Relaxed structures: Pm-3m LaPd3(111) on Pm-3m YPd3(111)

1 cell of LaPd3(111) on 1 of YPd3(111), with [01-1] along [10-1]; the film is strained by −2.4% and −2.4% in the plane and +2.5% along its normal. The learned potential PET-MAD placed the film on the substrate, for up to three pairs of terminations. DFT then relaxed up to 6 Å on each side of the interface, with the rest of the substrate held and the rest of the film rigid, and the same atoms of each slab alone.

The interface (5 La, 30 Pd and 5 Y atoms), relaxed in r2SCAN+rVV10:
40
Lattice="5.7742 0 0 -2.8871 5.0006 0 0 0 35.84" pbc="T T F"
Y 0.001 3.341 6.98
Pd 1.441 0.837 7.089
Pd 4.325 0.841 7.089
Pd 2.886 3.338 7.089
Y 5.77 0.002 9.389
Pd -1.433 2.512 9.37
Pd 1.431 2.51 9.37
Pd -0.003 4.99 9.37
Pd 0 1.667 11.726
Y 2.887 1.667 11.726
Pd -1.443 4.167 11.726
Pd 1.444 4.167 11.726
Pd 1.445 0.832 14.073
Pd 4.33 0.832 14.074
Y 0 3.331 14.072
Pd 2.887 3.33 14.073
Pd -1.43 2.503 16.416
Pd 1.433 2.502 16.413
Pd 0.001 4.982 16.416
Y 2.888 4.996 16.406
Pd 0 1.649 18.813
La 2.886 1.661 18.804
Pd -1.457 4.169 18.813
Pd 1.454 4.167 18.814
Pd 1.442 0.826 21.283
Pd 4.332 0.825 21.282
La -0.002 3.327 21.265
Pd 2.886 3.327 21.284
Pd 1.444 2.491 23.738
Pd 4.331 2.493 23.74
Pd 0 4.994 23.739
La 2.887 4.992 23.739
Pd -0.003 1.691 26.218
La 2.886 1.663 26.174
Pd -1.423 4.149 26.217
Pd 1.417 4.146 26.219
Pd 1.427 0.82 28.555
Pd 4.337 0.824 28.553
Pd 2.882 3.345 28.557
La -0.011 3.328 28.901

The strained slab of Pm-3m LaPd3(111) alone (5 La and 15 Pd atoms), relaxed in r2SCAN+rVV10:
20
Lattice="5.7742 0 0 -2.8871 5.0006 0 0 0 24" pbc="T T F"
La 2.884 1.659 6.837
Pd 0 1.634 7.187
Pd -1.464 4.168 7.189
Pd 1.462 4.168 7.187
Pd 1.463 0.834 9.529
Pd 4.314 0.831 9.53
Pd 2.886 3.298 9.529
La -0.003 3.323 9.561
Pd 1.445 2.484 12
Pd 4.331 2.486 12.002
Pd 0 4.987 12
La 2.888 4.986 12.001
La 2.887 1.656 14.436
Pd -0.003 1.684 14.48
Pd -1.423 4.142 14.479
Pd 1.418 4.14 14.481
Pd 1.427 0.813 16.817
Pd 4.337 0.817 16.814
Pd 2.882 3.338 16.819
La -0.011 3.322 17.163
